Relaxed structures from a DFT study of these cases:
- a 2-atom Mn cluster on TiN(111), with a full layer of NH in the places of the next N
- a single Mn adatom on TiN(111), with a full layer of NH in the places of the next N
- a 3-atom Mn cluster on TiN(111), with a full layer of NH in the places of the next N
- a 4-atom Mn cluster on TiN(111), with a full layer of NH in the places of the next N
- a 5-atom Mn cluster on TiN(111), with a full layer of NH in the places of the next N
- a 6-atom Mn cluster on TiN(111), with a full layer of NH in the places of the next N

They can include metastable forms and reference structures, such as a clean host or a free molecule. Learned potentials proposed many of the starting structures, and made any amorphous part.

A slab (H12MnN48O12Ti48, net moment 5.5 μB), relaxed in r2SCAN+rVV10 with the first 48 atoms held:
121
Lattice="10.3475 0 0 -5.1737 8.9612 0 0 0 28.9" pbc="T T F"
O 1.725 0 2
O 6.898 0 2
O -0.862 1.494 2
O 4.311 1.494 2
O 1.725 2.987 2
O 6.898 2.987 2
O -0.862 4.481 2
O 4.311 4.481 2
O -3.449 5.974 2
O 1.725 5.974 2
O -0.862 7.468 2
O 4.311 7.468 2
Ti 3.449 0 2.95
Ti 8.623 0 2.95
Ti 0.862 1.494 2.95
Ti 6.036 1.494 2.95
Ti -1.725 2.987 2.95
Ti 3.449 2.987 2.95
Ti 0.862 4.481 2.95
Ti 6.036 4.481 2.95
Ti -1.725 5.974 2.95
Ti 3.449 5.974 2.95
Ti -4.312 7.468 2.95
Ti 0.862 7.468 2.95
N 0 0 4.17
N 5.174 0 4.17
N 2.587 1.494 4.17
N 7.761 1.494 4.17
N 0 2.987 4.17
N 5.174 2.987 4.17
N -2.587 4.481 4.17
N 2.587 4.481 4.17
N 0 5.974 4.17
N 5.174 5.974 4.17
N -2.587 7.468 4.17
N 2.587 7.468 4.17
Ti 1.725 0 5.389
Ti 6.898 0 5.389
Ti -0.862 1.494 5.389
Ti 4.311 1.494 5.389
Ti 1.725 2.987 5.389
Ti 6.898 2.987 5.389
Ti -0.862 4.481 5.389
Ti 4.311 4.481 5.389
Ti -3.449 5.974 5.389
Ti 1.725 5.974 5.389
Ti -0.862 7.468 5.389
Ti 4.311 7.468 5.389
N 3.446 0.002 6.604
N 0.86 1.497 6.607
N 6.036 1.49 6.605
N -1.725 2.986 6.61
N 3.452 2.989 6.605
N 0.863 4.481 6.61
N 6.04 4.481 6.607
N -1.725 5.975 6.61
N 3.452 5.973 6.605
N -4.311 7.471 6.604
N 0.86 7.464 6.606
N 3.446 8.96 6.605
Ti 10.341 0.004 7.823
Ti 2.587 1.501 7.823
Ti 7.756 1.485 7.83
Ti -0.006 2.997 7.84
Ti 5.18 2.983 7.823
Ti -2.576 4.481 7.84
Ti 2.596 4.48 7.83
Ti -0.006 5.965 7.839
Ti 5.18 5.978 7.823
Ti -2.592 7.476 7.83
Ti 2.587 7.46 7.823
Ti -0.007 8.957 7.823
N 1.72 0.008 9.046
N 4.312 1.494 9.047
N 9.479 1.492 9.044
N 1.729 2.992 9.044
N 6.9 2.981 9.044
N 4.321 4.481 9.046
N -3.447 5.981 9.044
N 1.729 5.969 9.044
N -0.869 7.469 9.044
N 4.311 7.468 9.047
N 1.72 8.953 9.046
N -0.862 4.481 9.078
Ti 0.87 1.48 10.236
Ti 6.02 4.481 10.236
Ti 0.871 7.483 10.236
Ti 3.453 0.002 10.28
Ti 8.626 0.001 10.28
Ti 6.035 1.497 10.28
Ti 3.448 2.985 10.28
Ti 8.606 2.958 10.263
Ti 0.896 4.481 10.263
Ti -1.741 6.004 10.263
Ti 3.449 5.978 10.28
Ti 6.035 7.466 10.28
N 0 0.009 11.35
N 2.58 1.498 11.35
N 5.181 2.992 11.35
N 5.181 5.971 11.35
N 2.58 7.464 11.35
N 0 8.953 11.35
N 7.755 1.484 11.358
N -0.01 3.004 11.433
N -2.568 4.481 11.433
N 2.599 4.481 11.357
N -0.009 5.958 11.433
N -2.593 7.478 11.357
H 0.295 2.473 12.253
H 7.167 4.479 12.252
H 0.297 6.489 12.252
H 5.189 0.026 12.364
H 2.601 1.467 12.364
H 7.765 1.501 12.373
H 5.143 2.988 12.364
H 2.578 4.481 12.373
H 5.144 5.973 12.364
H -2.582 7.46 12.373
H 2.601 7.494 12.364
H -5.158 8.935 12.364
Mn -0.862 4.481 12.652

A slab (H12MnN48O12Ti48, net moment 5.5 μB), relaxed in r2SCAN+rVV10 with the first 48 atoms held:
121
Lattice="10.3475 0 0 -5.1737 8.9612 0 0 0 28.9" pbc="T T F"
O 1.725 0 2
O 6.898 0 2
O -0.862 1.494 2
O 4.311 1.494 2
O 1.725 2.987 2
O 6.898 2.987 2
O -0.862 4.481 2
O 4.311 4.481 2
O -3.449 5.974 2
O 1.725 5.974 2
O -0.862 7.468 2
O 4.311 7.468 2
Ti 3.449 0 2.95
Ti 8.623 0 2.95
Ti 0.862 1.494 2.95
Ti 6.036 1.494 2.95
Ti -1.725 2.987 2.95
Ti 3.449 2.987 2.95
Ti 0.862 4.481 2.95
Ti 6.036 4.481 2.95
Ti -1.725 5.974 2.95
Ti 3.449 5.974 2.95
Ti -4.312 7.468 2.95
Ti 0.862 7.468 2.95
N 0 0 4.17
N 5.174 0 4.17
N 2.587 1.494 4.17
N 7.761 1.494 4.17
N 0 2.987 4.17
N 5.174 2.987 4.17
N -2.587 4.481 4.17
N 2.587 4.481 4.17
N 0 5.974 4.17
N 5.174 5.974 4.17
N -2.587 7.468 4.17
N 2.587 7.468 4.17
Ti 1.725 0 5.389
Ti 6.898 0 5.389
Ti -0.862 1.494 5.389
Ti 4.311 1.494 5.389
Ti 1.725 2.987 5.389
Ti 6.898 2.987 5.389
Ti -0.862 4.481 5.389
Ti 4.311 4.481 5.389
Ti -3.449 5.974 5.389
Ti 1.725 5.974 5.389
Ti -0.862 7.468 5.389
Ti 4.311 7.468 5.389
N 3.449 -0.001 6.61
N 8.626 0.002 6.605
N 0.867 1.494 6.607
N 6.037 1.494 6.61
N -1.722 2.986 6.605
N 3.449 2.988 6.61
N 0.863 4.484 6.605
N 6.034 4.477 6.607
N -1.728 5.973 6.605
N 3.446 5.976 6.605
N 0.86 7.471 6.607
N 6.036 7.464 6.605
Ti 5.168 0.01 7.842
Ti 2.598 1.494 7.842
Ti 7.77 1.493 7.832
Ti 0.006 2.991 7.823
Ti 5.169 2.978 7.842
Ti 2.582 4.489 7.832
Ti 7.761 4.473 7.823
Ti -0.007 5.978 7.823
Ti 5.168 5.971 7.823
Ti -2.592 7.46 7.832
Ti 2.587 7.475 7.823
Ti -5.167 8.957 7.823
N 6.903 0.005 9.045
N -0.853 1.494 9.047
N 1.727 2.994 9.045
N 6.903 2.983 9.045
N -0.862 4.481 9.047
N 4.305 4.482 9.045
N 1.72 5.983 9.047
N 6.894 5.966 9.047
N -0.869 7.467 9.045
N 4.311 7.468 9.048
N -3.447 8.955 9.045
N 4.311 1.494 9.078
Ti 0.845 1.494 10.236
Ti 6.045 4.496 10.237
Ti 0.871 7.453 10.237
Ti 6.068 1.494 10.265
Ti -1.727 2.991 10.281
Ti 3.434 3.015 10.265
Ti 0.862 4.477 10.283
Ti -1.721 5.975 10.28
Ti 3.454 5.974 10.281
Ti -4.313 7.472 10.281
Ti -1.74 8.934 10.266
Ti 3.447 8.959 10.282
N 0.007 0.004 11.351
N 5.164 0.017 11.435
N 2.607 1.494 11.435
N 7.773 1.494 11.359
N 0.007 2.984 11.351
N 5.164 2.97 11.435
N 2.581 4.491 11.359
N 7.754 4.477 11.351
N 0 5.983 11.351
N 5.174 5.966 11.351
N -2.593 7.457 11.359
N 2.58 7.472 11.351
H 1.987 1.494 12.249
H 5.475 3.506 12.249
H 0.301 8.442 12.249
H 10.315 0 12.365
H 7.751 1.494 12.374
H -0.034 2.985 12.365
H -2.571 4.51 12.365
H 2.593 4.473 12.374
H 0.015 5.947 12.365
H 5.191 6.002 12.366
H 2.603 7.439 12.365
H -2.583 7.474 12.374
Mn 4.312 1.494 12.657

A slab (H12MnN48O12Ti48, net moment 5 μB), relaxed in RPBE with the first 48 atoms held:
121
Lattice="10.3475 0 0 -5.1737 8.9612 0 0 0 28.9" pbc="T T F"
O 1.725 0 2
O 6.898 0 2
O -0.862 1.494 2
O 4.311 1.494 2
O 1.725 2.987 2
O 6.898 2.987 2
O -0.862 4.481 2
O 4.311 4.481 2
O -3.449 5.974 2
O 1.725 5.974 2
O -0.862 7.468 2
O 4.311 7.468 2
Ti 3.449 0 2.95
Ti 8.623 0 2.95
Ti 0.862 1.494 2.95
Ti 6.036 1.494 2.95
Ti -1.725 2.987 2.95
Ti 3.449 2.987 2.95
Ti 0.862 4.481 2.95
Ti 6.036 4.481 2.95
Ti -1.725 5.974 2.95
Ti 3.449 5.974 2.95
Ti -4.312 7.468 2.95
Ti 0.862 7.468 2.95
N 0 0 4.17
N 5.174 0 4.17
N 2.587 1.494 4.17
N 7.761 1.494 4.17
N 0 2.987 4.17
N 5.174 2.987 4.17
N -2.587 4.481 4.17
N 2.587 4.481 4.17
N 0 5.974 4.17
N 5.174 5.974 4.17
N -2.587 7.468 4.17
N 2.587 7.468 4.17
Ti 1.725 0 5.389
Ti 6.898 0 5.389
Ti -0.862 1.494 5.389
Ti 4.311 1.494 5.389
Ti 1.725 2.987 5.389
Ti 6.898 2.987 5.389
Ti -0.862 4.481 5.389
Ti 4.311 4.481 5.389
Ti -3.449 5.974 5.389
Ti 1.725 5.974 5.389
Ti -0.862 7.468 5.389
Ti 4.311 7.468 5.389
N 3.446 0.002 6.639
N 0.86 1.498 6.642
N 6.036 1.49 6.639
N -1.725 2.987 6.645
N 3.452 2.99 6.64
N 0.863 4.481 6.645
N 6.041 4.481 6.642
N -1.725 5.974 6.645
N 3.452 5.972 6.639
N -4.311 7.472 6.639
N 0.86 7.463 6.642
N 3.445 8.96 6.639
Ti 10.34 0.004 7.881
Ti 2.587 1.502 7.881
Ti 7.758 1.489 7.891
Ti -0.006 2.998 7.903
Ti 5.181 2.983 7.881
Ti -2.575 4.481 7.903
Ti 2.592 4.481 7.891
Ti -0.006 5.964 7.903
Ti 5.181 5.979 7.881
Ti -2.59 7.473 7.891
Ti 2.587 7.46 7.881
Ti -0.007 8.958 7.881
N 1.719 0.009 9.121
N 4.312 1.494 9.121
N 9.479 1.494 9.121
N 1.728 2.993 9.121
N 6.902 2.982 9.121
N 4.322 4.481 9.121
N -3.446 5.98 9.121
N 1.728 5.969 9.121
N -0.869 7.468 9.121
N 4.311 7.468 9.121
N 1.719 8.952 9.121
N -0.862 4.481 9.155
Ti 0.872 1.477 10.331
Ti 6.017 4.481 10.331
Ti 0.872 7.485 10.331
Ti 3.454 0.001 10.372
Ti 8.628 -0.001 10.372
Ti 6.033 1.497 10.372
Ti 3.448 2.983 10.372
Ti 8.604 2.955 10.366
Ti 0.9 4.481 10.366
Ti -1.743 6.007 10.366
Ti 3.448 5.979 10.372
Ti 6.033 7.464 10.372
N 0 0.005 11.472
N 2.583 1.496 11.472
N 7.752 1.479 11.481
N 5.178 2.99 11.472
N 2.604 4.481 11.48
N 5.178 5.972 11.472
N -2.595 7.482 11.48
N 2.583 7.466 11.472
N 0 8.956 11.472
N -0.003 2.992 11.591
N -2.582 4.481 11.591
N -0.002 5.97 11.591
H 0.327 2.42 12.38
H 7.106 4.481 12.38
H 0.327 6.541 12.38
H 5.188 0.035 12.492
H 2.61 1.464 12.492
H 7.756 1.486 12.501
H 5.136 2.982 12.492
H 2.596 4.481 12.501
H 5.136 5.979 12.492
H -2.592 7.476 12.501
H 2.61 7.497 12.492
H 5.188 8.926 12.492
Mn -0.862 4.481 12.669

A slab (H12MnN48O12Ti48, net moment 3.7 μB), relaxed in PBEsol with the first 48 atoms held:
121
Lattice="10.3475 0 0 -5.1737 8.9612 0 0 0 28.9" pbc="T T F"
O 1.725 0 2
O 6.898 0 2
O -0.862 1.494 2
O 4.311 1.494 2
O 1.725 2.987 2
O 6.898 2.987 2
O -0.862 4.481 2
O 4.311 4.481 2
O -3.449 5.974 2
O 1.725 5.974 2
O -0.862 7.468 2
O 4.311 7.468 2
Ti 3.449 0 2.95
Ti 8.623 0 2.95
Ti 0.862 1.494 2.95
Ti 6.036 1.494 2.95
Ti -1.725 2.987 2.95
Ti 3.449 2.987 2.95
Ti 0.862 4.481 2.95
Ti 6.036 4.481 2.95
Ti -1.725 5.974 2.95
Ti 3.449 5.974 2.95
Ti -4.312 7.468 2.95
Ti 0.862 7.468 2.95
N 0 0 4.17
N 5.174 0 4.17
N 2.587 1.494 4.17
N 7.761 1.494 4.17
N 0 2.987 4.17
N 5.174 2.987 4.17
N -2.587 4.481 4.17
N 2.587 4.481 4.17
N 0 5.974 4.17
N 5.174 5.974 4.17
N -2.587 7.468 4.17
N 2.587 7.468 4.17
Ti 1.725 0 5.389
Ti 6.898 0 5.389
Ti -0.862 1.494 5.389
Ti 4.311 1.494 5.389
Ti 1.725 2.987 5.389
Ti 6.898 2.987 5.389
Ti -0.862 4.481 5.389
Ti 4.311 4.481 5.389
Ti -3.449 5.974 5.389
Ti 1.725 5.974 5.389
Ti -0.862 7.468 5.389
Ti 4.311 7.468 5.389
N 3.446 0.001 6.593
N 8.62 0 6.593
N 0.86 1.498 6.596
N 6.037 1.491 6.593
N -1.724 2.988 6.598
N 3.451 2.99 6.594
N 0.862 4.481 6.598
N 6.041 4.481 6.596
N -1.724 5.974 6.598
N 3.451 5.972 6.594
N -4.31 7.47 6.593
N 0.86 7.464 6.596
Ti 5.168 0 7.803
Ti 10.341 0 7.803
Ti 2.59 1.499 7.803
Ti 7.759 1.491 7.812
Ti -0.004 2.995 7.822
Ti 5.177 2.982 7.803
Ti -2.578 4.481 7.822
Ti 2.59 4.481 7.812
Ti -0.005 5.967 7.822
Ti 5.177 5.979 7.803
Ti -2.589 7.471 7.812
Ti 2.59 7.462 7.803
N 1.719 0.01 9.016
N 4.311 1.494 9.014
N 9.478 1.493 9.014
N 1.729 2.993 9.014
N 6.901 2.981 9.013
N -0.862 4.481 9.02
N 4.323 4.481 9.016
N -3.446 5.981 9.014
N 1.729 5.968 9.014
N -0.869 7.469 9.014
N 4.311 7.468 9.014
N 1.719 8.951 9.016
Ti 3.452 0.005 10.229
Ti 0.867 1.484 10.202
Ti 6.031 1.494 10.229
Ti 3.451 2.982 10.229
Ti 8.602 2.951 10.232
Ti 0.904 4.481 10.232
Ti 6.025 4.481 10.202
Ti -1.746 6.01 10.232
Ti 3.451 5.979 10.229
Ti 0.868 7.477 10.202
Ti 6.03 7.467 10.229
Ti 3.452 8.957 10.229
N -0.001 0.002 11.309
N 2.586 1.495 11.309
N 7.751 1.476 11.314
N 5.176 2.987 11.309
N 2.607 4.481 11.314
N 5.176 5.974 11.309
N -2.597 7.485 11.314
N 2.586 7.466 11.309
N -0.001 8.959 11.309
N 0.016 2.96 11.438
N 7.729 4.481 11.438
N 0.016 6.002 11.438
H 0.354 2.373 12.22
Mn -0.862 4.481 12.158
H 7.052 4.48 12.22
H 0.355 6.588 12.22
H 5.183 0.047 12.331
H 2.623 1.462 12.331
H 7.754 1.483 12.337
H 5.129 2.972 12.331
H 2.599 4.481 12.337
H 5.129 5.99 12.331
H -2.592 7.478 12.337
H 2.623 7.499 12.331
H 5.183 8.915 12.331

A slab (H12Mn2N48O12Ti48), relaxed in r2SCAN+rVV10 with the first 48 atoms held:
122
Lattice="10.3475 0 0 -5.1737 8.9612 0 0 0 28.9" pbc="T T F"
O 1.725 0 2
O 6.898 0 2
O -0.862 1.494 2
O 4.311 1.494 2
O 1.725 2.987 2
O 6.898 2.987 2
O -0.862 4.481 2
O 4.311 4.481 2
O -3.449 5.974 2
O 1.725 5.974 2
O -0.862 7.468 2
O 4.311 7.468 2
Ti 3.449 0 2.95
Ti 8.623 0 2.95
Ti 0.862 1.494 2.95
Ti 6.036 1.494 2.95
Ti -1.725 2.987 2.95
Ti 3.449 2.987 2.95
Ti 0.862 4.481 2.95
Ti 6.036 4.481 2.95
Ti -1.725 5.974 2.95
Ti 3.449 5.974 2.95
Ti -4.312 7.468 2.95
Ti 0.862 7.468 2.95
N 0 0 4.17
N 5.174 0 4.17
N 2.587 1.494 4.17
N 7.761 1.494 4.17
N 0 2.987 4.17
N 5.174 2.987 4.17
N -2.587 4.481 4.17
N 2.587 4.481 4.17
N 0 5.974 4.17
N 5.174 5.974 4.17
N -2.587 7.468 4.17
N 2.587 7.468 4.17
Ti 1.725 0 5.389
Ti 6.898 0 5.389
Ti -0.862 1.494 5.389
Ti 4.311 1.494 5.389
Ti 1.725 2.987 5.389
Ti 6.898 2.987 5.389
Ti -0.862 4.481 5.389
Ti 4.311 4.481 5.389
Ti -3.449 5.974 5.389
Ti 1.725 5.974 5.389
Ti -0.862 7.468 5.389
Ti 4.311 7.468 5.389
N 3.449 0.005 6.611
N 0.86 1.492 6.61
N 6.032 1.497 6.611
N 3.447 2.992 6.613
N 8.623 2.984 6.61
N 0.862 4.48 6.616
N 6.04 4.483 6.611
N -1.719 5.975 6.613
N 3.451 5.975 6.616
N -4.307 7.467 6.611
N 0.862 7.47 6.616
N 3.447 8.958 6.613
Ti 5.169 0.012 7.843
Ti 2.579 1.501 7.835
Ti 7.753 1.49 7.834
Ti -0.004 2.98 7.844
Ti 5.174 2.999 7.835
Ti -2.577 4.477 7.835
Ti 5.187 5.976 7.843
Ti -2.577 7.474 7.835
Ti 5.175 8.953 7.835
Ti 2.582 4.492 7.853
Ti 0.013 5.976 7.853
Ti 2.582 7.46 7.853
N 1.725 0.001 9.053
N 6.892 0.003 9.05
N 4.307 1.503 9.052
N 9.481 1.486 9.052
N 1.718 2.987 9.051
N 6.899 2.988 9.053
N -0.859 4.475 9.051
N 4.317 4.487 9.05
N -3.439 5.975 9.052
N 1.725 5.976 9.082
N -0.859 7.476 9.051
N 4.317 7.464 9.05
Ti 8.634 0.019 10.241
Ti 3.459 2.975 10.242
Ti -1.74 5.976 10.241
Ti 3.449 0.001 10.29
Ti 0.867 1.496 10.29
Ti 6.041 1.498 10.289
Ti -1.725 2.992 10.29
Ti 0.844 4.449 10.268
Ti 6.036 4.481 10.29
Ti 3.489 5.978 10.266
Ti -4.31 7.474 10.29
Ti 0.845 7.504 10.267
N 5.168 0.013 11.368
N 2.587 1.503 11.359
N 7.761 1.486 11.36
N -0.006 2.976 11.368
N 5.167 2.994 11.359
N -2.578 4.486 11.359
N 5.188 5.975 11.368
N -2.578 7.465 11.359
N 5.167 8.957 11.36
N 2.577 4.499 11.451
N 0.021 5.975 11.451
N 2.577 7.451 11.452
H 2.893 3.949 12.253
H -0.614 5.973 12.253
H 2.894 8.001 12.254
H 0.015 0.022 12.374
H 2.601 1.461 12.374
H 7.772 1.517 12.374
H 0 2.988 12.383
H 5.187 2.955 12.374
H 7.725 4.476 12.374
H 5.163 5.971 12.383
H -2.621 7.463 12.374
H 0.003 8.95 12.383
Mn 1.725 5.975 12.578
Mn 1.725 5.974 15.125

A slab (H12Mn2N48O12Ti48), relaxed in r2SCAN+rVV10 with the first 48 atoms held:
122
Lattice="10.3475 0 0 -5.1737 8.9612 0 0 0 28.9" pbc="T T F"
O 1.725 0 2
O 6.898 0 2
O -0.862 1.494 2
O 4.311 1.494 2
O 1.725 2.987 2
O 6.898 2.987 2
O -0.862 4.481 2
O 4.311 4.481 2
O -3.449 5.974 2
O 1.725 5.974 2
O -0.862 7.468 2
O 4.311 7.468 2
Ti 3.449 0 2.95
Ti 8.623 0 2.95
Ti 0.862 1.494 2.95
Ti 6.036 1.494 2.95
Ti -1.725 2.987 2.95
Ti 3.449 2.987 2.95
Ti 0.862 4.481 2.95
Ti 6.036 4.481 2.95
Ti -1.725 5.974 2.95
Ti 3.449 5.974 2.95
Ti -4.312 7.468 2.95
Ti 0.862 7.468 2.95
N 0 0 4.17
N 5.174 0 4.17
N 2.587 1.494 4.17
N 7.761 1.494 4.17
N 0 2.987 4.17
N 5.174 2.987 4.17
N -2.587 4.481 4.17
N 2.587 4.481 4.17
N 0 5.974 4.17
N 5.174 5.974 4.17
N -2.587 7.468 4.17
N 2.587 7.468 4.17
Ti 1.725 0 5.389
Ti 6.898 0 5.389
Ti -0.862 1.494 5.389
Ti 4.311 1.494 5.389
Ti 1.725 2.987 5.389
Ti 6.898 2.987 5.389
Ti -0.862 4.481 5.389
Ti 4.311 4.481 5.389
Ti -3.449 5.974 5.389
Ti 1.725 5.974 5.389
Ti -0.862 7.468 5.389
Ti 4.311 7.468 5.389
N 3.448 0.005 6.607
N 0.859 1.49 6.609
N 6.037 1.494 6.605
N -1.722 2.983 6.607
N 3.449 2.988 6.612
N 0.86 4.481 6.615
N 6.042 4.481 6.607
N -1.722 5.978 6.607
N 3.449 5.973 6.611
N -4.311 7.467 6.605
N 0.859 7.471 6.609
N 3.447 8.956 6.607
Ti 5.166 0.014 7.835
Ti 2.574 1.502 7.84
Ti 7.76 1.486 7.827
Ti 0.006 2.972 7.843
Ti 5.187 2.99 7.827
Ti -2.573 4.48 7.824
Ti 0.006 5.99 7.843
Ti 5.187 5.971 7.827
Ti -2.587 7.474 7.827
Ti 2.574 7.458 7.84
Ti 5.166 8.948 7.835
Ti 2.579 4.481 7.851
N 4.311 1.497 9.044
N 6.905 2.988 9.048
N -0.849 4.481 9.043
N 4.315 4.481 9.041
N -3.442 5.974 9.048
N 4.311 7.464 9.044
N 1.717 0.002 9.051
N 9.482 1.481 9.05
N 1.719 2.98 9.067
N 1.719 5.981 9.067
N -0.865 7.48 9.05
N 1.717 8.959 9.051
Ti 3.472 2.951 10.226
Ti 8.599 2.986 10.242
Ti 0.833 4.481 10.226
Ti -1.749 5.976 10.242
Ti 3.472 6.011 10.226
Ti 8.628 0.021 10.25
Ti 0.845 1.471 10.286
Ti 6.036 1.49 10.278
Ti 6.029 4.482 10.285
Ti -4.312 7.473 10.278
Ti 0.845 7.492 10.286
Ti -1.719 8.942 10.25
N 5.157 0.016 11.368
N 7.763 1.493 11.357
N 0.021 2.994 11.436
N 5.17 2.994 11.359
N -2.574 4.481 11.353
N 0.021 5.967 11.436
N 5.17 5.967 11.36
N -2.585 7.469 11.357
N 5.157 8.946 11.368
N 2.563 1.537 11.461
N 2.64 4.481 11.469
N 2.563 7.424 11.461
H 3.497 4.481 12.036
H 2.889 1.009 12.273
H -0.588 3.054 12.257
H -0.587 5.903 12.257
H 2.891 7.952 12.274
H 0.02 0.019 12.383
H 7.738 1.518 12.372
H 5.189 2.914 12.372
H 7.692 4.48 12.366
H 5.189 6.048 12.373
H -2.61 7.443 12.372
H 0.021 8.943 12.382
Mn 1.698 3.06 12.71
Mn 1.698 5.902 12.71

A slab (H12Mn2N48O12Ti48), relaxed in r2SCAN+rVV10 with the first 48 atoms held:
122
Lattice="10.3475 0 0 -5.1737 8.9612 0 0 0 28.9" pbc="T T F"
O 1.725 0 2
O 6.898 0 2
O -0.862 1.494 2
O 4.311 1.494 2
O 1.725 2.987 2
O 6.898 2.987 2
O -0.862 4.481 2
O 4.311 4.481 2
O -3.449 5.974 2
O 1.725 5.974 2
O -0.862 7.468 2
O 4.311 7.468 2
Ti 3.449 0 2.95
Ti 8.623 0 2.95
Ti 0.862 1.494 2.95
Ti 6.036 1.494 2.95
Ti -1.725 2.987 2.95
Ti 3.449 2.987 2.95
Ti 0.862 4.481 2.95
Ti 6.036 4.481 2.95
Ti -1.725 5.974 2.95
Ti 3.449 5.974 2.95
Ti -4.312 7.468 2.95
Ti 0.862 7.468 2.95
N 0 0 4.17
N 5.174 0 4.17
N 2.587 1.494 4.17
N 7.761 1.494 4.17
N 0 2.987 4.17
N 5.174 2.987 4.17
N -2.587 4.481 4.17
N 2.587 4.481 4.17
N 0 5.974 4.17
N 5.174 5.974 4.17
N -2.587 7.468 4.17
N 2.587 7.468 4.17
Ti 1.725 0 5.389
Ti 6.898 0 5.389
Ti -0.862 1.494 5.389
Ti 4.311 1.494 5.389
Ti 1.725 2.987 5.389
Ti 6.898 2.987 5.389
Ti -0.862 4.481 5.389
Ti 4.311 4.481 5.389
Ti -3.449 5.974 5.389
Ti 1.725 5.974 5.389
Ti -0.862 7.468 5.389
Ti 4.311 7.468 5.389
N 8.623 0.005 6.606
N 0.859 1.496 6.606
N 6.032 1.491 6.606
N -1.727 2.991 6.609
N 3.449 2.983 6.606
N 0.866 4.482 6.606
N 6.035 4.479 6.612
N -1.723 5.974 6.612
N 3.454 5.974 6.609
N -4.312 7.469 6.612
N 0.866 7.466 6.606
N -1.727 8.957 6.609
Ti -0.005 0.009 7.834
Ti 2.579 1.489 7.825
Ti 7.753 1.498 7.825
Ti 0 2.997 7.825
Ti 5.168 2.978 7.833
Ti -2.593 4.491 7.843
Ti 2.595 4.476 7.825
Ti 0.01 5.974 7.834
Ti 5.185 5.974 7.843
Ti -2.593 7.458 7.844
Ti 2.595 7.472 7.825
Ti 0 8.952 7.825
N 1.718 0.002 9.046
N 6.898 0 9.049
N -0.867 1.502 9.048
N 4.307 1.485 9.048
N 1.725 2.987 9.049
N 6.892 2.986 9.046
N -0.858 4.486 9.046
N 4.313 4.474 9.046
N 1.734 5.974 9.048
N -0.858 7.463 9.046
N 4.313 7.474 9.046
N -3.449 5.974 9.077
Ti 3.458 0.016 10.235
Ti -1.716 2.972 10.235
Ti 3.432 5.975 10.235
Ti 0.865 1.495 10.283
Ti 6.039 1.493 10.282
Ti 3.447 2.989 10.282
Ti 6.016 4.446 10.259
Ti 0.862 4.478 10.282
Ti -1.685 5.974 10.26
Ti -4.332 7.502 10.26
Ti 0.862 7.471 10.282
Ti 3.446 8.96 10.283
N -0.007 0.012 11.361
N 2.586 1.485 11.353
N 7.76 1.502 11.353
N -0.007 2.992 11.353
N 5.167 2.976 11.361
N -2.597 4.498 11.445
N 2.595 4.485 11.353
N 0.013 5.974 11.361
N 5.193 5.974 11.445
N -2.597 7.45 11.446
N 2.595 7.464 11.353
N -0.008 8.956 11.353
H -2.279 8.001 12.246
H 8.063 3.952 12.252
H 4.564 5.971 12.251
H 5.191 0.03 12.367
H 2.604 1.523 12.367
H 7.776 1.467 12.368
H 0.015 2.96 12.368
H 5.178 2.996 12.376
H 2.556 4.481 12.368
H -0.008 5.974 12.376
H 2.556 7.467 12.368
H -5.17 8.954 12.376
Mn -3.449 5.974 12.565
Mn 6.896 5.967 15.103
